Relaxed structures from a DFT study of an adlayer of atomic Cl on Mo/N-terminated β-Mo2N(001)

They can include metastable forms and reference structures, such as a clean host or a free molecule. Learned potentials proposed many of the starting structures, and made any amorphous part.

A slab (ClMo72N36), relaxed in rev-vdW-DF2 with the first 72 atoms held:
109
Lattice="12.0037 0 0 -3.0009 9.0027 0 0 0 25" pbc="T T F"
Mo 1.511 1.5 6
Mo 7.512 1.5 6
Mo -1.49 4.501 6
Mo 4.511 4.501 6
Mo 1.51 7.502 6
Mo 7.512 7.502 6
N 0.01 0 6.094
N 6.012 0 6.094
N 3.011 3.001 6.094
N 9.013 3.001 6.094
N 0.01 6.002 6.094
N 6.012 6.002 6.094
Mo 4.511 1.5 6.188
Mo 10.513 1.5 6.188
Mo 1.511 4.501 6.188
Mo 7.512 4.501 6.188
Mo -1.49 7.502 6.188
Mo 4.511 7.502 6.188
Mo 3.011 0 7.997
Mo 9.013 0 7.997
Mo 0.01 3.001 7.997
Mo 6.012 3.001 7.997
Mo 3.011 6.002 7.997
Mo 9.013 6.002 7.997
N 1.511 1.5 8.091
N 7.512 1.5 8.091
N -1.49 4.501 8.091
N 4.511 4.501 8.091
N 1.51 7.502 8.091
N 7.512 7.502 8.091
Mo 0.01 0 8.185
Mo 6.012 0 8.185
Mo 3.011 3.001 8.185
Mo 9.013 3.001 8.185
Mo 0.01 6.002 8.185
Mo 6.012 6.002 8.185
Mo 4.511 1.5 9.993
Mo 10.513 1.5 9.993
Mo 1.511 4.501 9.993
Mo 7.512 4.501 9.993
Mo -1.49 7.502 9.993
Mo 4.511 7.502 9.993
N 3.011 0 10.088
N 9.013 0 10.088
N 0.01 3.001 10.088
N 6.012 3.001 10.088
N 3.011 6.002 10.088
N 9.013 6.002 10.088
Mo 1.511 1.5 10.182
Mo 7.512 1.5 10.182
Mo -1.49 4.501 10.182
Mo 4.511 4.501 10.182
Mo 1.51 7.502 10.182
Mo 7.512 7.502 10.182
Mo 0.01 0 11.99
Mo 6.012 0 11.99
Mo 3.011 3.001 11.99
Mo 9.013 3.001 11.99
Mo 0.01 6.002 11.99
Mo 6.012 6.002 11.99
N 4.511 1.5 12.084
N 10.513 1.5 12.084
N 1.511 4.501 12.084
N 7.512 4.501 12.084
N -1.49 7.502 12.084
N 4.511 7.502 12.084
Mo 3.011 0 12.178
Mo 9.013 0 12.178
Mo 0.01 3.001 12.178
Mo 6.012 3.001 12.178
Mo 3.011 6.002 12.178
Mo 9.013 6.002 12.178
N 0.01 5.998 14.048
N 0.007 0.003 14.056
N 6.011 0.004 14.056
N 3.015 2.998 14.065
N 9.009 3.005 14.067
N 6.009 6.003 14.061
Mo 1.502 7.502 14.127
Mo 1.529 1.492 14.168
Mo 7.515 1.5 14.165
Mo -1.475 4.506 14.165
Mo 4.524 4.487 14.162
Mo -1.496 7.514 14.249
Mo 7.511 7.498 14.16
Mo 4.525 1.514 14.262
Mo 10.522 1.511 14.268
Mo 1.494 4.505 14.268
Mo 7.515 4.512 14.272
Mo 4.503 7.502 14.261
Mo 0.005 3.008 15.993
Mo 6.012 2.997 15.979
Mo 3.022 5.985 15.972
Mo 8.994 5.996 15.97
Mo -0.04 8.934 16.014
Mo 6.007 8.997 15.98
Mo -0.003 0.032 16.054
Mo 6.043 0.027 16.052
Mo 3 3.027 16.058
Mo 9.008 2.99 16.064
Mo 5.984 6.016 16.058
Mo -0.053 6.084 16.094
N 1.581 7.494 16.232
N 1.511 1.518 16.316
N 7.526 1.51 16.346
N -1.497 4.498 16.304
N 4.526 4.489 16.342
N 7.511 7.508 16.315
Cl -0.803 7.54 18.057

A slab (ClMo72N36), relaxed in rev-vdW-DF2 with the first 72 atoms held:
109
Lattice="12.0037 0 0 -3.0009 9.0027 0 0 0 25" pbc="T T F"
Mo 1.511 1.5 6
Mo 7.512 1.5 6
Mo -1.49 4.501 6
Mo 4.511 4.501 6
Mo 1.51 7.502 6
Mo 7.512 7.502 6
N 0.01 0 6.094
N 6.012 0 6.094
N 3.011 3.001 6.094
N 9.013 3.001 6.094
N 0.01 6.002 6.094
N 6.012 6.002 6.094
Mo 4.511 1.5 6.188
Mo 10.513 1.5 6.188
Mo 1.511 4.501 6.188
Mo 7.512 4.501 6.188
Mo -1.49 7.502 6.188
Mo 4.511 7.502 6.188
Mo 3.011 0 7.997
Mo 9.013 0 7.997
Mo 0.01 3.001 7.997
Mo 6.012 3.001 7.997
Mo 3.011 6.002 7.997
Mo 9.013 6.002 7.997
N 1.511 1.5 8.091
N 7.512 1.5 8.091
N -1.49 4.501 8.091
N 4.511 4.501 8.091
N 1.51 7.502 8.091
N 7.512 7.502 8.091
Mo 0.01 0 8.185
Mo 6.012 0 8.185
Mo 3.011 3.001 8.185
Mo 9.013 3.001 8.185
Mo 0.01 6.002 8.185
Mo 6.012 6.002 8.185
Mo 4.511 1.5 9.993
Mo 10.513 1.5 9.993
Mo 1.511 4.501 9.993
Mo 7.512 4.501 9.993
Mo -1.49 7.502 9.993
Mo 4.511 7.502 9.993
N 3.011 0 10.088
N 9.013 0 10.088
N 0.01 3.001 10.088
N 6.012 3.001 10.088
N 3.011 6.002 10.088
N 9.013 6.002 10.088
Mo 1.511 1.5 10.182
Mo 7.512 1.5 10.182
Mo -1.49 4.501 10.182
Mo 4.511 4.501 10.182
Mo 1.51 7.502 10.182
Mo 7.512 7.502 10.182
Mo 0.01 0 11.99
Mo 6.012 0 11.99
Mo 3.011 3.001 11.99
Mo 9.013 3.001 11.99
Mo 0.01 6.002 11.99
Mo 6.012 6.002 11.99
N 4.511 1.5 12.084
N 10.513 1.5 12.084
N 1.511 4.501 12.084
N 7.512 4.501 12.084
N -1.49 7.502 12.084
N 4.511 7.502 12.084
Mo 3.011 0 12.178
Mo 9.013 0 12.178
Mo 0.01 3.001 12.178
Mo 6.012 3.001 12.178
Mo 3.011 6.002 12.178
Mo 9.013 6.002 12.178
N 9.014 2.997 14.047
N 6.009 0.002 14.067
N 3.01 3.001 14.062
Mo -1.497 4.501 14.124
N 0.011 6.005 14.056
N 6.011 6.004 14.057
N -2.986 8.999 14.065
Mo 1.525 1.485 14.163
Mo 7.529 1.506 14.166
Mo 4.512 4.496 14.16
Mo 1.514 7.501 14.166
Mo 7.532 7.493 14.169
Mo 4.515 1.511 14.271
Mo 10.497 1.504 14.268
Mo 1.502 4.5 14.261
Mo 7.508 4.513 14.25
Mo -1.478 7.514 14.263
Mo 4.521 7.512 14.268
Mo 9.007 0.005 15.994
Mo 0.022 2.984 15.971
Mo 5.993 2.995 15.972
Mo 8.964 5.932 16.015
Mo 3.007 5.995 15.979
Mo 0.01 8.999 15.979
Mo -0.001 0.026 16.059
Mo 2.983 3.017 16.058
Mo 8.95 3.082 16.094
Mo 0.041 6.03 16.051
Mo 5.997 6.037 16.054
Mo 3.006 8.993 16.064
N -1.419 4.492 16.227
N 1.526 1.489 16.343
N 7.505 1.496 16.306
N 4.51 4.508 16.316
N 1.524 7.512 16.347
N 7.513 7.521 16.318
Cl 8.21 4.534 18.061

A slab (Cl4Mo72N36), relaxed in rev-vdW-DF2 with the first 72 atoms held:
112
Lattice="12.0037 0 0 -3.0009 9.0027 0 0 0 25" pbc="T T F"
Mo 1.511 1.5 6
Mo 7.512 1.5 6
Mo -1.49 4.501 6
Mo 4.511 4.501 6
Mo 1.51 7.502 6
Mo 7.512 7.502 6
N 0.01 0 6.094
N 6.012 0 6.094
N 3.011 3.001 6.094
N 9.013 3.001 6.094
N 0.01 6.002 6.094
N 6.012 6.002 6.094
Mo 4.511 1.5 6.188
Mo 10.513 1.5 6.188
Mo 1.511 4.501 6.188
Mo 7.512 4.501 6.188
Mo -1.49 7.502 6.188
Mo 4.511 7.502 6.188
Mo 3.011 0 7.997
Mo 9.013 0 7.997
Mo 0.01 3.001 7.997
Mo 6.012 3.001 7.997
Mo 3.011 6.002 7.997
Mo 9.013 6.002 7.997
N 1.511 1.5 8.091
N 7.512 1.5 8.091
N -1.49 4.501 8.091
N 4.511 4.501 8.091
N 1.51 7.502 8.091
N 7.512 7.502 8.091
Mo 0.01 0 8.185
Mo 6.012 0 8.185
Mo 3.011 3.001 8.185
Mo 9.013 3.001 8.185
Mo 0.01 6.002 8.185
Mo 6.012 6.002 8.185
Mo 4.511 1.5 9.993
Mo 10.513 1.5 9.993
Mo 1.511 4.501 9.993
Mo 7.512 4.501 9.993
Mo -1.49 7.502 9.993
Mo 4.511 7.502 9.993
N 3.011 0 10.088
N 9.013 0 10.088
N 0.01 3.001 10.088
N 6.012 3.001 10.088
N 3.011 6.002 10.088
N 9.013 6.002 10.088
Mo 1.511 1.5 10.182
Mo 7.512 1.5 10.182
Mo -1.49 4.501 10.182
Mo 4.511 4.501 10.182
Mo 1.51 7.502 10.182
Mo 7.512 7.502 10.182
Mo 0.01 0 11.99
Mo 6.012 0 11.99
Mo 3.011 3.001 11.99
Mo 9.013 3.001 11.99
Mo 0.01 6.002 11.99
Mo 6.012 6.002 11.99
N 4.511 1.5 12.084
N 10.513 1.5 12.084
N 1.511 4.501 12.084
N 7.512 4.501 12.084
N -1.49 7.502 12.084
N 4.511 7.502 12.084
Mo 3.011 0 12.178
Mo 9.013 0 12.178
Mo 0.01 3.001 12.178
Mo 6.012 3.001 12.178
Mo 3.011 6.002 12.178
Mo 9.013 6.002 12.178
N 3.014 2.991 14.047
N 9.015 2.991 14.047
Mo -1.487 4.499 14.078
Mo 4.515 4.499 14.078
N 0.002 5.996 14.057
N 6.004 5.995 14.057
N -2.995 8.998 14.072
N 3.007 8.998 14.072
Mo 1.569 1.494 14.186
Mo 7.571 1.494 14.186
Mo 1.502 4.534 14.247
Mo 7.504 4.535 14.247
Mo -1.474 7.536 14.243
Mo 1.494 7.495 14.182
Mo 4.528 7.536 14.243
Mo 7.496 7.495 14.182
Mo 4.537 1.537 14.265
Mo 10.539 1.537 14.265
Mo -0.014 2.994 15.956
Mo 5.987 2.994 15.956
Mo 2.961 5.901 15.976
Mo 8.963 5.901 15.976
Mo -0.034 8.955 16.034
Mo 5.967 8.955 16.034
Mo 0.026 0.074 16.058
Mo 6.028 0.074 16.058
Mo 2.928 3.083 16.087
Mo 8.93 3.083 16.087
Mo 0.022 6.19 16.101
Mo 6.023 6.19 16.101
N -1.404 4.511 16.169
N 4.598 4.511 16.169
N 1.531 1.525 16.335
N 7.533 1.526 16.335
N 1.627 7.56 16.303
N 7.629 7.56 16.302
Cl 2.226 4.545 18.028
Cl 8.23 4.545 18.029
Cl -0.797 7.579 18.05
Cl 5.206 7.579 18.051

A slab (Cl4Mo72N36), relaxed in rev-vdW-DF2 with the first 72 atoms held:
112
Lattice="12.0037 0 0 -3.0009 9.0027 0 0 0 25" pbc="T T F"
Mo 1.511 1.5 6
Mo 7.512 1.5 6
Mo -1.49 4.501 6
Mo 4.511 4.501 6
Mo 1.51 7.502 6
Mo 7.512 7.502 6
N 0.01 0 6.094
N 6.012 0 6.094
N 3.011 3.001 6.094
N 9.013 3.001 6.094
N 0.01 6.002 6.094
N 6.012 6.002 6.094
Mo 4.511 1.5 6.188
Mo 10.513 1.5 6.188
Mo 1.511 4.501 6.188
Mo 7.512 4.501 6.188
Mo -1.49 7.502 6.188
Mo 4.511 7.502 6.188
Mo 3.011 0 7.997
Mo 9.013 0 7.997
Mo 0.01 3.001 7.997
Mo 6.012 3.001 7.997
Mo 3.011 6.002 7.997
Mo 9.013 6.002 7.997
N 1.511 1.5 8.091
N 7.512 1.5 8.091
N -1.49 4.501 8.091
N 4.511 4.501 8.091
N 1.51 7.502 8.091
N 7.512 7.502 8.091
Mo 0.01 0 8.185
Mo 6.012 0 8.185
Mo 3.011 3.001 8.185
Mo 9.013 3.001 8.185
Mo 0.01 6.002 8.185
Mo 6.012 6.002 8.185
Mo 4.511 1.5 9.993
Mo 10.513 1.5 9.993
Mo 1.511 4.501 9.993
Mo 7.512 4.501 9.993
Mo -1.49 7.502 9.993
Mo 4.511 7.502 9.993
N 3.011 0 10.088
N 9.013 0 10.088
N 0.01 3.001 10.088
N 6.012 3.001 10.088
N 3.011 6.002 10.088
N 9.013 6.002 10.088
Mo 1.511 1.5 10.182
Mo 7.512 1.5 10.182
Mo -1.49 4.501 10.182
Mo 4.511 4.501 10.182
Mo 1.51 7.502 10.182
Mo 7.512 7.502 10.182
Mo 0.01 0 11.99
Mo 6.012 0 11.99
Mo 3.011 3.001 11.99
Mo 9.013 3.001 11.99
Mo 0.01 6.002 11.99
Mo 6.012 6.002 11.99
N 4.511 1.5 12.084
N 10.513 1.5 12.084
N 1.511 4.501 12.084
N 7.512 4.501 12.084
N -1.49 7.502 12.084
N 4.511 7.502 12.084
Mo 3.011 0 12.178
Mo 9.013 0 12.178
Mo 0.01 3.001 12.178
Mo 6.012 3.001 12.178
Mo 3.011 6.002 12.178
Mo 9.013 6.002 12.178
N 0.015 6 14.05
N 6.017 6 14.05
Mo 1.497 1.495 14.14
Mo 7.498 1.494 14.14
N 3.019 2.999 14.057
N 9.021 2.998 14.057
Mo 1.509 7.533 14.148
Mo 7.511 7.534 14.148
N -2.99 8.996 14.051
N 3.011 8.996 14.052
Mo -1.487 4.536 14.172
Mo 1.528 4.498 14.247
Mo 4.516 4.536 14.172
Mo 7.529 4.498 14.247
Mo -1.438 7.507 14.247
Mo 4.564 7.507 14.247
Mo 4.552 1.516 14.262
Mo 10.554 1.516 14.262
Mo -0.015 2.987 15.966
Mo 3.081 2.991 16.043
Mo 5.987 2.988 15.966
Mo 9.083 2.994 16.044
Mo 2.931 5.947 16.003
Mo 8.933 5.946 16.003
Mo -0.047 8.961 16.018
Mo 5.954 8.962 16.019
Mo 0.116 5.931 16.093
Mo 6.117 5.929 16.093
Mo -2.835 8.983 16.095
Mo 3.168 8.984 16.095
N 1.531 7.58 16.234
N 7.532 7.578 16.235
N 1.532 1.603 16.266
N 7.535 1.604 16.265
N -1.476 4.525 16.314
N 4.525 4.524 16.314
Cl 1.551 5.168 18.037
Cl 7.554 5.165 18.036
Cl -1.409 8.219 18.047
Cl 4.593 8.222 18.048

A slab (Cl4Mo72N36), relaxed in rev-vdW-DF2 with the first 72 atoms held:
112
Lattice="12.0037 0 0 -3.0009 9.0027 0 0 0 25" pbc="T T F"
Mo 1.511 1.5 6
Mo 7.512 1.5 6
Mo -1.49 4.501 6
Mo 4.511 4.501 6
Mo 1.51 7.502 6
Mo 7.512 7.502 6
N 0.01 0 6.094
N 6.012 0 6.094
N 3.011 3.001 6.094
N 9.013 3.001 6.094
N 0.01 6.002 6.094
N 6.012 6.002 6.094
Mo 4.511 1.5 6.188
Mo 10.513 1.5 6.188
Mo 1.511 4.501 6.188
Mo 7.512 4.501 6.188
Mo -1.49 7.502 6.188
Mo 4.511 7.502 6.188
Mo 3.011 0 7.997
Mo 9.013 0 7.997
Mo 0.01 3.001 7.997
Mo 6.012 3.001 7.997
Mo 3.011 6.002 7.997
Mo 9.013 6.002 7.997
N 1.511 1.5 8.091
N 7.512 1.5 8.091
N -1.49 4.501 8.091
N 4.511 4.501 8.091
N 1.51 7.502 8.091
N 7.512 7.502 8.091
Mo 0.01 0 8.185
Mo 6.012 0 8.185
Mo 3.011 3.001 8.185
Mo 9.013 3.001 8.185
Mo 0.01 6.002 8.185
Mo 6.012 6.002 8.185
Mo 4.511 1.5 9.993
Mo 10.513 1.5 9.993
Mo 1.511 4.501 9.993
Mo 7.512 4.501 9.993
Mo -1.49 7.502 9.993
Mo 4.511 7.502 9.993
N 3.011 0 10.088
N 9.013 0 10.088
N 0.01 3.001 10.088
N 6.012 3.001 10.088
N 3.011 6.002 10.088
N 9.013 6.002 10.088
Mo 1.511 1.5 10.182
Mo 7.512 1.5 10.182
Mo -1.49 4.501 10.182
Mo 4.511 4.501 10.182
Mo 1.51 7.502 10.182
Mo 7.512 7.502 10.182
Mo 0.01 0 11.99
Mo 6.012 0 11.99
Mo 3.011 3.001 11.99
Mo 9.013 3.001 11.99
Mo 0.01 6.002 11.99
Mo 6.012 6.002 11.99
N 4.511 1.5 12.084
N 10.513 1.5 12.084
N 1.511 4.501 12.084
N 7.512 4.501 12.084
N -1.49 7.502 12.084
N 4.511 7.502 12.084
Mo 3.011 0 12.178
Mo 9.013 0 12.178
Mo 0.01 3.001 12.178
Mo 6.012 3.001 12.178
Mo 3.011 6.002 12.178
Mo 9.013 6.002 12.178
N 9.003 2.999 14.044
N -2.995 9.001 14.041
Mo 1.512 1.516 14.119
N 3.015 2.989 14.06
Mo -1.493 4.512 14.074
N 0.008 5.99 14.056
N 6.01 5.996 14.073
N 3.017 8.99 14.068
Mo 4.542 1.506 14.248
Mo 7.52 1.543 14.184
Mo 10.554 1.503 14.247
Mo 1.546 4.5 14.245
Mo 4.497 4.504 14.181
Mo -1.462 7.502 14.244
Mo 1.492 7.496 14.175
Mo 7.514 7.53 14.165
Mo 7.562 4.521 14.261
Mo 4.547 7.529 14.265
Mo 5.961 2.949 16.028
Mo -0.08 2.954 15.976
Mo 2.962 5.965 16.013
Mo 8.995 5.982 15.958
Mo -0.075 8.967 15.98
Mo 6.005 8.975 15.981
Mo 6.074 0.016 16.055
Mo 9.104 2.927 16.085
Mo 3.182 3.005 16.106
Mo 0.192 6.016 16.096
Mo 6.075 6.013 16.058
Mo -2.892 8.921 16.08
N 1.516 1.585 16.205
N -1.488 4.599 16.163
N 7.548 1.514 16.328
N 4.576 4.598 16.3
N 7.521 7.535 16.33
N 1.565 7.614 16.298
Cl 1.583 5.163 18.019
Cl -1.455 8.151 18.006
Cl 4.589 2.197 18.056
Cl 10.557 2.278 18.051

A slab (Cl6Mo72N36), relaxed in rev-vdW-DF2 with the first 72 atoms held:
114
Lattice="12.0037 0 0 -3.0009 9.0027 0 0 0 25" pbc="T T F"
Mo 1.511 1.5 6
Mo 7.512 1.5 6
Mo -1.49 4.501 6
Mo 4.511 4.501 6
Mo 1.51 7.502 6
Mo 7.512 7.502 6
N 0.01 0 6.094
N 6.012 0 6.094
N 3.011 3.001 6.094
N 9.013 3.001 6.094
N 0.01 6.002 6.094
N 6.012 6.002 6.094
Mo 4.511 1.5 6.188
Mo 10.513 1.5 6.188
Mo 1.511 4.501 6.188
Mo 7.512 4.501 6.188
Mo -1.49 7.502 6.188
Mo 4.511 7.502 6.188
Mo 3.011 0 7.997
Mo 9.013 0 7.997
Mo 0.01 3.001 7.997
Mo 6.012 3.001 7.997
Mo 3.011 6.002 7.997
Mo 9.013 6.002 7.997
N 1.511 1.5 8.091
N 7.512 1.5 8.091
N -1.49 4.501 8.091
N 4.511 4.501 8.091
N 1.51 7.502 8.091
N 7.512 7.502 8.091
Mo 0.01 0 8.185
Mo 6.012 0 8.185
Mo 3.011 3.001 8.185
Mo 9.013 3.001 8.185
Mo 0.01 6.002 8.185
Mo 6.012 6.002 8.185
Mo 4.511 1.5 9.993
Mo 10.513 1.5 9.993
Mo 1.511 4.501 9.993
Mo 7.512 4.501 9.993
Mo -1.49 7.502 9.993
Mo 4.511 7.502 9.993
N 3.011 0 10.088
N 9.013 0 10.088
N 0.01 3.001 10.088
N 6.012 3.001 10.088
N 3.011 6.002 10.088
N 9.013 6.002 10.088
Mo 1.511 1.5 10.182
Mo 7.512 1.5 10.182
Mo -1.49 4.501 10.182
Mo 4.511 4.501 10.182
Mo 1.51 7.502 10.182
Mo 7.512 7.502 10.182
Mo 0.01 0 11.99
Mo 6.012 0 11.99
Mo 3.011 3.001 11.99
Mo 9.013 3.001 11.99
Mo 0.01 6.002 11.99
Mo 6.012 6.002 11.99
N 4.511 1.5 12.084
N 10.513 1.5 12.084
N 1.511 4.501 12.084
N 7.512 4.501 12.084
N -1.49 7.502 12.084
N 4.511 7.502 12.084
Mo 3.011 0 12.178
Mo 9.013 0 12.178
Mo 0.01 3.001 12.178
Mo 6.012 3.001 12.178
Mo 3.011 6.002 12.178
Mo 9.013 6.002 12.178
N 3.014 2.993 14.053
N 9.016 2.993 14.053
N 0.013 5.994 14.052
N 6.015 5.993 14.053
N -2.988 8.995 14.052
N 3.014 8.994 14.052
Mo 1.509 1.522 14.151
Mo 4.567 1.514 14.243
Mo 7.511 1.522 14.151
Mo 10.57 1.515 14.243
Mo -1.492 4.522 14.152
Mo 1.566 4.515 14.243
Mo 4.51 4.523 14.151
Mo 7.568 4.515 14.243
Mo -1.434 7.516 14.243
Mo 1.509 7.524 14.151
Mo 4.567 7.516 14.243
Mo 7.511 7.524 14.151
Mo -0.056 2.959 15.991
Mo 5.946 2.958 15.989
Mo 2.945 5.959 15.99
Mo 8.947 5.96 15.991
Mo -0.056 8.961 15.99
Mo 5.946 8.96 15.99
Mo 3.175 2.983 16.088
Mo 9.177 2.982 16.088
Mo 0.174 5.983 16.088
Mo 6.176 5.984 16.089
Mo -2.827 8.983 16.088
Mo 3.175 8.985 16.088
N 1.554 1.61 16.25
N 1.555 7.612 16.25
N 7.557 1.61 16.25
N -1.446 4.611 16.251
N 4.556 4.611 16.25
N 7.557 7.613 16.251
Cl 4.602 2.199 18.025
Cl 10.603 2.2 18.028
Cl 1.6 5.202 18.026
Cl 7.603 5.202 18.027
Cl -1.4 8.201 18.026
Cl 4.601 8.202 18.025

A slab (Cl6Mo72N36), relaxed in rev-vdW-DF2 with the first 72 atoms held:
114
Lattice="12.0037 0 0 -3.0009 9.0027 0 0 0 25" pbc="T T F"
Mo 1.511 1.5 6
Mo 7.512 1.5 6
Mo -1.49 4.501 6
Mo 4.511 4.501 6
Mo 1.51 7.502 6
Mo 7.512 7.502 6
N 0.01 0 6.094
N 6.012 0 6.094
N 3.011 3.001 6.094
N 9.013 3.001 6.094
N 0.01 6.002 6.094
N 6.012 6.002 6.094
Mo 4.511 1.5 6.188
Mo 10.513 1.5 6.188
Mo 1.511 4.501 6.188
Mo 7.512 4.501 6.188
Mo -1.49 7.502 6.188
Mo 4.511 7.502 6.188
Mo 3.011 0 7.997
Mo 9.013 0 7.997
Mo 0.01 3.001 7.997
Mo 6.012 3.001 7.997
Mo 3.011 6.002 7.997
Mo 9.013 6.002 7.997
N 1.511 1.5 8.091
N 7.512 1.5 8.091
N -1.49 4.501 8.091
N 4.511 4.501 8.091
N 1.51 7.502 8.091
N 7.512 7.502 8.091
Mo 0.01 0 8.185
Mo 6.012 0 8.185
Mo 3.011 3.001 8.185
Mo 9.013 3.001 8.185
Mo 0.01 6.002 8.185
Mo 6.012 6.002 8.185
Mo 4.511 1.5 9.993
Mo 10.513 1.5 9.993
Mo 1.511 4.501 9.993
Mo 7.512 4.501 9.993
Mo -1.49 7.502 9.993
Mo 4.511 7.502 9.993
N 3.011 0 10.088
N 9.013 0 10.088
N 0.01 3.001 10.088
N 6.012 3.001 10.088
N 3.011 6.002 10.088
N 9.013 6.002 10.088
Mo 1.511 1.5 10.182
Mo 7.512 1.5 10.182
Mo -1.49 4.501 10.182
Mo 4.511 4.501 10.182
Mo 1.51 7.502 10.182
Mo 7.512 7.502 10.182
Mo 0.01 0 11.99
Mo 6.012 0 11.99
Mo 3.011 3.001 11.99
Mo 9.013 3.001 11.99
Mo 0.01 6.002 11.99
Mo 6.012 6.002 11.99
N 4.511 1.5 12.084
N 10.513 1.5 12.084
N 1.511 4.501 12.084
N 7.512 4.501 12.084
N -1.49 7.502 12.084
N 4.511 7.502 12.084
Mo 3.011 0 12.178
Mo 9.013 0 12.178
Mo 0.01 3.001 12.178
Mo 6.012 3.001 12.178
Mo 3.011 6.002 12.178
Mo 9.013 6.002 12.178
N 3.014 2.993 14.053
N 9.015 2.993 14.054
N 0.013 5.994 14.051
N 6.015 5.994 14.052
Mo 1.51 7.522 14.145
Mo 7.512 7.524 14.148
N -2.988 8.996 14.052
N 3.014 8.995 14.053
Mo 1.509 1.521 14.152
Mo 4.567 1.516 14.243
Mo 7.51 1.52 14.154
Mo 10.569 1.516 14.243
Mo -1.491 4.525 14.153
Mo 1.568 4.517 14.243
Mo 4.509 4.523 14.152
Mo 7.57 4.517 14.244
Mo -1.435 7.517 14.243
Mo 4.567 7.517 14.243
Mo -0.055 2.959 15.991
Mo 5.946 2.959 15.99
Mo 2.943 5.961 15.991
Mo 8.945 5.96 15.991
Mo -0.055 8.961 15.989
Mo 5.947 8.961 15.99
Mo 3.175 2.982 16.088
Mo 9.177 2.981 16.089
Mo 0.169 5.981 16.087
Mo 6.172 5.982 16.088
Mo -2.827 8.985 16.089
Mo 3.176 8.989 16.089
N 1.553 7.613 16.242
N 7.555 7.612 16.247
N 1.554 1.611 16.251
N 7.558 1.613 16.254
N -1.449 4.61 16.253
N 4.554 4.611 16.252
Cl 4.604 2.197 18.024
Cl 10.606 2.197 18.026
Cl 1.596 5.214 18.029
Cl 7.599 5.21 18.029
Cl -1.4 8.207 18.026
Cl 4.602 8.203 18.026

A slab (Cl6Mo72N36), relaxed in rev-vdW-DF2 with the first 72 atoms held:
114
Lattice="12.0037 0 0 -3.0009 9.0027 0 0 0 25" pbc="T T F"
Mo 1.511 1.5 6
Mo 7.512 1.5 6
Mo -1.49 4.501 6
Mo 4.511 4.501 6
Mo 1.51 7.502 6
Mo 7.512 7.502 6
N 0.01 0 6.094
N 6.012 0 6.094
N 3.011 3.001 6.094
N 9.013 3.001 6.094
N 0.01 6.002 6.094
N 6.012 6.002 6.094
Mo 4.511 1.5 6.188
Mo 10.513 1.5 6.188
Mo 1.511 4.501 6.188
Mo 7.512 4.501 6.188
Mo -1.49 7.502 6.188
Mo 4.511 7.502 6.188
Mo 3.011 0 7.997
Mo 9.013 0 7.997
Mo 0.01 3.001 7.997
Mo 6.012 3.001 7.997
Mo 3.011 6.002 7.997
Mo 9.013 6.002 7.997
N 1.511 1.5 8.091
N 7.512 1.5 8.091
N -1.49 4.501 8.091
N 4.511 4.501 8.091
N 1.51 7.502 8.091
N 7.512 7.502 8.091
Mo 0.01 0 8.185
Mo 6.012 0 8.185
Mo 3.011 3.001 8.185
Mo 9.013 3.001 8.185
Mo 0.01 6.002 8.185
Mo 6.012 6.002 8.185
Mo 4.511 1.5 9.993
Mo 10.513 1.5 9.993
Mo 1.511 4.501 9.993
Mo 7.512 4.501 9.993
Mo -1.49 7.502 9.993
Mo 4.511 7.502 9.993
N 3.011 0 10.088
N 9.013 0 10.088
N 0.01 3.001 10.088
N 6.012 3.001 10.088
N 3.011 6.002 10.088
N 9.013 6.002 10.088
Mo 1.511 1.5 10.182
Mo 7.512 1.5 10.182
Mo -1.49 4.501 10.182
Mo 4.511 4.501 10.182
Mo 1.51 7.502 10.182
Mo 7.512 7.502 10.182
Mo 0.01 0 11.99
Mo 6.012 0 11.99
Mo 3.011 3.001 11.99
Mo 9.013 3.001 11.99
Mo 0.01 6.002 11.99
Mo 6.012 6.002 11.99
N 4.511 1.5 12.084
N 10.513 1.5 12.084
N 1.511 4.501 12.084
N 7.512 4.501 12.084
N -1.49 7.502 12.084
N 4.511 7.502 12.084
Mo 3.011 0 12.178
Mo 9.013 0 12.178
Mo 0.01 3.001 12.178
Mo 6.012 3.001 12.178
Mo 3.011 6.002 12.178
Mo 9.013 6.002 12.178
N 0.032 0.009 14.048
N 3.033 3.01 14.048
N 9.002 2.976 14.048
N -0.001 5.977 14.049
N 6.034 6.011 14.049
N 3 8.978 14.049
Mo 1.506 1.518 14.148
Mo 7.493 1.504 14.146
Mo 4.507 4.518 14.147
Mo 10.494 4.505 14.146
Mo 1.491 7.506 14.148
Mo 7.508 7.52 14.147
Mo 4.503 1.446 14.247
Mo 10.572 1.514 14.247
Mo 7.504 4.447 14.247
Mo 1.569 4.514 14.247
Mo -1.499 7.447 14.247
Mo 4.57 7.516 14.247
Mo 3.061 0.077 16.005
Mo -0.062 2.954 16.006
Mo 6.063 3.078 16.005
Mo 2.939 5.955 16.006
Mo 9.063 6.079 16.004
Mo 5.94 8.955 16.006
Mo 3.077 2.87 16.084
Mo 9.146 2.938 16.085
Mo 0.145 5.94 16.085
Mo 6.079 5.87 16.084
Mo -2.924 8.871 16.083
Mo 3.145 8.939 16.085
N 1.436 1.502 16.248
N 7.516 1.579 16.247
N 4.437 4.503 16.248
N -1.487 4.58 16.247
N 7.438 7.504 16.248
N 1.514 7.581 16.249
Cl 3.833 1.438 18.025
Cl 10.577 2.188 18.025
Cl 6.832 4.436 18.025
Cl 1.576 5.186 18.025
Cl -2.167 7.438 18.024
Cl 4.577 8.189 18.026
